Relaxed surfaces of Ni3P (I-4)

Miller indices refer to the conventional cell with roughly a = 8.9 Å, c = 4.4 Å. A slab's termination, or an adsorbate's site, needn't be the most stable one. Unless it was free, the lattice is the bulk crystal's, which may come from another functional.

A (110) slab (24 Ni and 8 P atoms), relaxed in RPBE:
32
Lattice="4.4196 0 0 2.2098 6.3827 0 0 0 25.4429" pbc="T T F"
Ni 4.493 2.313 7.233
Ni 3.322 6.226 7.235
P 2.282 1.66 7.391
Ni 2.22 3.869 7.492
P 4.445 4.446 7.78
Ni 5.606 6.303 8.264
Ni 3.26 2.499 9.341
Ni 1.05 1.242 9.386
Ni 3.27 5.165 9.662
Ni 5.457 3.891 9.783
Ni 3.341 0.181 10.73
P 2.115 2.074 11.122
P 4.467 4.833 11.581
Ni 4.329 2.507 11.691
Ni 2.283 4.23 12.001
Ni 1.091 0.299 12.059
Ni 2.283 2.152 13.442
Ni 5.511 6.084 13.384
Ni 4.329 3.875 13.752
P 4.467 1.55 13.862
P 2.115 4.308 14.321
Ni 3.341 6.202 14.713
Ni 1.037 2.491 15.66
Ni 3.27 1.218 15.781
Ni 3.26 3.883 16.102
Ni 5.469 5.141 16.057
Ni 1.187 0.08 17.179
P 4.445 1.937 17.663
Ni 2.22 2.514 17.951
P 2.282 4.723 18.051
Ni 3.322 0.157 18.208
Ni 4.493 4.07 18.21

A (110) slab with N added as an adsorbate (1 N, 48 Ni and 16 P atoms), relaxed in RPBE with the first 44 atoms held:
65
Lattice="2.2098 6.3827 0 -8.8392 0 0 0 0 25.4429" pbc="T T F"
Ni -4.346 2.313 5.983
Ni 0.073 2.313 5.983
Ni -5.518 6.226 5.985
Ni -1.098 6.226 5.985
P -6.557 1.66 6.141
P -2.138 1.66 6.141
Ni -6.62 3.869 6.242
Ni -2.2 3.869 6.242
P -4.395 4.446 6.53
P 0.025 4.446 6.53
Ni -3.233 6.303 7.014
Ni 1.187 6.303 7.014
Ni -7.789 1.242 8.136
Ni -3.37 1.242 8.136
Ni -5.579 2.499 8.091
Ni -1.159 2.499 8.091
Ni -5.569 5.165 8.412
Ni -1.149 5.165 8.412
Ni -3.382 3.891 8.533
Ni 1.037 3.891 8.533
Ni -5.498 0.181 9.48
Ni -1.079 0.181 9.48
P -6.724 2.074 9.872
P -2.304 2.074 9.872
P -4.372 4.833 10.331
P 0.047 4.833 10.331
Ni -4.51 2.507 10.441
Ni -0.09 2.507 10.441
Ni -7.748 0.299 10.809
Ni -3.329 0.299 10.809
Ni -6.556 4.23 10.751
Ni -2.137 4.23 10.751
Ni -3.329 6.084 12.134
Ni 1.091 6.084 12.134
Ni -6.556 2.152 12.192
Ni -2.137 2.152 12.192
Ni -4.51 3.875 12.502
Ni -0.09 3.875 12.502
P -4.372 1.55 12.612
P 0.047 1.55 12.612
P -6.724 4.308 13.071
P -2.304 4.308 13.071
Ni -5.498 6.202 13.463
Ni -1.079 6.202 13.463
Ni -7.798 2.501 14.378
Ni -3.388 2.491 14.404
Ni -5.59 1.218 14.513
Ni -1.165 1.208 14.517
Ni -5.553 3.873 14.836
Ni -3.373 5.149 14.793
Ni -1.138 3.893 14.891
Ni 1.104 5.124 14.907
Ni -7.741 0.143 15.907
Ni -3.28 0.078 15.895
P -0.037 2.066 16.33
P -4.424 1.915 16.394
Ni -6.654 2.561 16.649
Ni -2.247 2.546 16.7
P -2.19 4.753 16.801
P -6.381 4.765 16.904
Ni -5.595 0.171 16.95
Ni -1.167 0.287 17.021
Ni -4.318 4.032 16.973
Ni -0.002 4.165 17.134
N 1.312 5.168 18.075

A (110) slab with N added as an adsorbate (1 N, 48 Ni and 16 P atoms), relaxed in RPBE with the first 44 atoms held:
65
Lattice="2.2098 6.3827 0 -8.8392 0 0 0 0 25.4429" pbc="T T F"
Ni -4.346 2.313 5.983
Ni 0.073 2.313 5.983
Ni -5.518 6.226 5.985
Ni -1.098 6.226 5.985
P -6.557 1.66 6.141
P -2.138 1.66 6.141
Ni -6.62 3.869 6.242
Ni -2.2 3.869 6.242
P -4.395 4.446 6.53
P 0.025 4.446 6.53
Ni -3.233 6.303 7.014
Ni 1.187 6.303 7.014
Ni -7.789 1.242 8.136
Ni -3.37 1.242 8.136
Ni -5.579 2.499 8.091
Ni -1.159 2.499 8.091
Ni -5.569 5.165 8.412
Ni -1.149 5.165 8.412
Ni -3.382 3.891 8.533
Ni 1.037 3.891 8.533
Ni -5.498 0.181 9.48
Ni -1.079 0.181 9.48
P -6.724 2.074 9.872
P -2.304 2.074 9.872
P -4.372 4.833 10.331
P 0.047 4.833 10.331
Ni -4.51 2.507 10.441
Ni -0.09 2.507 10.441
Ni -7.748 0.299 10.809
Ni -3.329 0.299 10.809
Ni -6.556 4.23 10.751
Ni -2.137 4.23 10.751
Ni -3.329 6.084 12.134
Ni 1.091 6.084 12.134
Ni -6.556 2.152 12.192
Ni -2.137 2.152 12.192
Ni -4.51 3.875 12.502
Ni -0.09 3.875 12.502
P -4.372 1.55 12.612
P 0.047 1.55 12.612
P -6.724 4.308 13.071
P -2.304 4.308 13.071
Ni -5.498 6.202 13.463
Ni -1.079 6.202 13.463
Ni -7.789 2.495 14.395
Ni -3.413 2.49 14.419
Ni -5.581 1.217 14.524
Ni -1.169 1.221 14.483
Ni -3.364 5.137 14.796
Ni 1.023 5.143 14.786
Ni -5.583 3.931 14.909
Ni -1.156 3.856 14.871
Ni -3.351 0.061 15.95
Ni -7.694 0.252 15.877
P -0.049 2.049 16.342
P -4.486 1.862 16.43
Ni -2.26 2.461 16.703
Ni -6.621 2.551 16.736
Ni -1.157 0.196 16.843
P -2.084 4.662 16.788
P -6.572 4.767 16.85
Ni -4.23 3.986 17.037
Ni 0.087 4.121 17.029
Ni -3.433 6.381 17.121
N -5.168 5.578 17.519

A (110) slab with N added as an adsorbate (1 N, 48 Ni and 16 P atoms), relaxed in RPBE with the first 44 atoms held:
65
Lattice="2.2098 6.3827 0 -8.8392 0 0 0 0 25.4429" pbc="T T F"
Ni -4.346 2.313 5.983
Ni 0.073 2.313 5.983
Ni -5.518 6.226 5.985
Ni -1.098 6.226 5.985
P -6.557 1.66 6.141
P -2.138 1.66 6.141
Ni -6.62 3.869 6.242
Ni -2.2 3.869 6.242
P -4.395 4.446 6.53
P 0.025 4.446 6.53
Ni -3.233 6.303 7.014
Ni 1.187 6.303 7.014
Ni -7.789 1.242 8.136
Ni -3.37 1.242 8.136
Ni -5.579 2.499 8.091
Ni -1.159 2.499 8.091
Ni -5.569 5.165 8.412
Ni -1.149 5.165 8.412
Ni -3.382 3.891 8.533
Ni 1.037 3.891 8.533
Ni -5.498 0.181 9.48
Ni -1.079 0.181 9.48
P -6.724 2.074 9.872
P -2.304 2.074 9.872
P -4.372 4.833 10.331
P 0.047 4.833 10.331
Ni -4.51 2.507 10.441
Ni -0.09 2.507 10.441
Ni -7.748 0.299 10.809
Ni -3.329 0.299 10.809
Ni -6.556 4.23 10.751
Ni -2.137 4.23 10.751
Ni -3.329 6.084 12.134
Ni 1.091 6.084 12.134
Ni -6.556 2.152 12.192
Ni -2.137 2.152 12.192
Ni -4.51 3.875 12.502
Ni -0.09 3.875 12.502
P -4.372 1.55 12.612
P 0.047 1.55 12.612
P -6.724 4.308 13.071
P -2.304 4.308 13.071
Ni -5.498 6.202 13.463
Ni -1.079 6.202 13.463
Ni -7.797 2.466 14.421
Ni -3.363 2.54 14.361
Ni -5.555 1.23 14.507
Ni -1.193 1.205 14.46
Ni 1.033 5.131 14.787
Ni -3.365 5.182 14.824
Ni -5.604 3.873 14.919
Ni -1.157 3.908 14.873
Ni -3.307 0.174 15.886
Ni -7.644 0.148 16.124
P -4.383 2.111 16.296
P -0.163 2.056 16.263
Ni -2.274 2.617 16.752
P -6.658 4.732 16.763
P -2.127 4.812 16.813
Ni -1.171 0.214 16.879
Ni -6.613 2.465 16.879
Ni 0.038 4.099 17.025
Ni -4.35 4.213 17.006
Ni -5.433 0.321 17.124
N -7.016 0.864 17.686

A (110) slab with O added as an adsorbate (48 Ni, 1 O and 16 P atoms), relaxed in RPBE with the first 44 atoms held:
65
Lattice="2.2098 6.3827 0 -8.8392 0 0 0 0 25.4429" pbc="T T F"
Ni -4.346 2.313 5.983
Ni 0.073 2.313 5.983
Ni -5.518 6.226 5.985
Ni -1.098 6.226 5.985
P -6.557 1.66 6.141
P -2.138 1.66 6.141
Ni -6.62 3.869 6.242
Ni -2.2 3.869 6.242
P -4.395 4.446 6.53
P 0.025 4.446 6.53
Ni -3.233 6.303 7.014
Ni 1.187 6.303 7.014
Ni -7.789 1.242 8.136
Ni -3.37 1.242 8.136
Ni -5.579 2.499 8.091
Ni -1.159 2.499 8.091
Ni -5.569 5.165 8.412
Ni -1.149 5.165 8.412
Ni -3.382 3.891 8.533
Ni 1.037 3.891 8.533
Ni -5.498 0.181 9.48
Ni -1.079 0.181 9.48
P -6.724 2.074 9.872
P -2.304 2.074 9.872
P -4.372 4.833 10.331
P 0.047 4.833 10.331
Ni -4.51 2.507 10.441
Ni -0.09 2.507 10.441
Ni -7.748 0.299 10.809
Ni -3.329 0.299 10.809
Ni -6.556 4.23 10.751
Ni -2.137 4.23 10.751
Ni -3.329 6.084 12.134
Ni 1.091 6.084 12.134
Ni -6.556 2.152 12.192
Ni -2.137 2.152 12.192
Ni -4.51 3.875 12.502
Ni -0.09 3.875 12.502
P -4.372 1.55 12.612
P 0.047 1.55 12.612
P -6.724 4.308 13.071
P -2.304 4.308 13.071
Ni -5.498 6.202 13.463
Ni -1.079 6.202 13.463
Ni -7.8 2.513 14.371
Ni -3.383 2.499 14.396
Ni -5.59 1.221 14.507
Ni -1.165 1.206 14.524
Ni -5.547 3.872 14.822
Ni -3.368 5.157 14.806
Ni -1.138 3.907 14.894
Ni 1.113 5.131 14.951
Ni -7.732 0.12 15.927
Ni -3.287 0.106 15.9
P -0.03 2.073 16.318
P -4.441 1.971 16.382
Ni -6.66 2.6 16.639
Ni -2.29 2.585 16.694
P -2.198 4.786 16.829
Ni -5.588 0.217 16.947
P -6.49 4.793 16.921
Ni -1.152 0.358 17.012
Ni -4.38 4.106 16.979
Ni -0.029 4.127 17.107
O 1.36 5.199 18.197

A (110) slab with O added as an adsorbate (48 Ni, 1 O and 16 P atoms), relaxed in RPBE with the first 44 atoms held:
65
Lattice="2.2098 6.3827 0 -8.8392 0 0 0 0 25.4429" pbc="T T F"
Ni -4.346 2.313 5.983
Ni 0.073 2.313 5.983
Ni -5.518 6.226 5.985
Ni -1.098 6.226 5.985
P -6.557 1.66 6.141
P -2.138 1.66 6.141
Ni -6.62 3.869 6.242
Ni -2.2 3.869 6.242
P -4.395 4.446 6.53
P 0.025 4.446 6.53
Ni -3.233 6.303 7.014
Ni 1.187 6.303 7.014
Ni -7.789 1.242 8.136
Ni -3.37 1.242 8.136
Ni -5.579 2.499 8.091
Ni -1.159 2.499 8.091
Ni -5.569 5.165 8.412
Ni -1.149 5.165 8.412
Ni -3.382 3.891 8.533
Ni 1.037 3.891 8.533
Ni -5.498 0.181 9.48
Ni -1.079 0.181 9.48
P -6.724 2.074 9.872
P -2.304 2.074 9.872
P -4.372 4.833 10.331
P 0.047 4.833 10.331
Ni -4.51 2.507 10.441
Ni -0.09 2.507 10.441
Ni -7.748 0.299 10.809
Ni -3.329 0.299 10.809
Ni -6.556 4.23 10.751
Ni -2.137 4.23 10.751
Ni -3.329 6.084 12.134
Ni 1.091 6.084 12.134
Ni -6.556 2.152 12.192
Ni -2.137 2.152 12.192
Ni -4.51 3.875 12.502
Ni -0.09 3.875 12.502
P -4.372 1.55 12.612
P 0.047 1.55 12.612
P -6.724 4.308 13.071
P -2.304 4.308 13.071
Ni -5.498 6.202 13.463
Ni -1.079 6.202 13.463
Ni -7.806 2.505 14.39
Ni -3.392 2.502 14.412
Ni -5.574 1.21 14.523
Ni -1.152 1.218 14.514
Ni 0.996 5.157 14.73
Ni -1.161 3.86 14.838
Ni -3.37 5.127 14.818
Ni -5.597 3.938 14.98
Ni -3.243 0.093 15.894
Ni -5.477 6.361 15.901
P -4.382 1.948 16.39
P 0.028 1.863 16.396
Ni -6.661 2.438 16.625
Ni -2.148 2.483 16.669
P -2.049 4.723 16.792
Ni -1.115 0.074 16.897
Ni -5.511 0.155 16.934
Ni 0.146 4.028 16.904
Ni -4.148 4.044 17.093
P -6.515 4.683 17.125
O -5.62 4.526 18.422
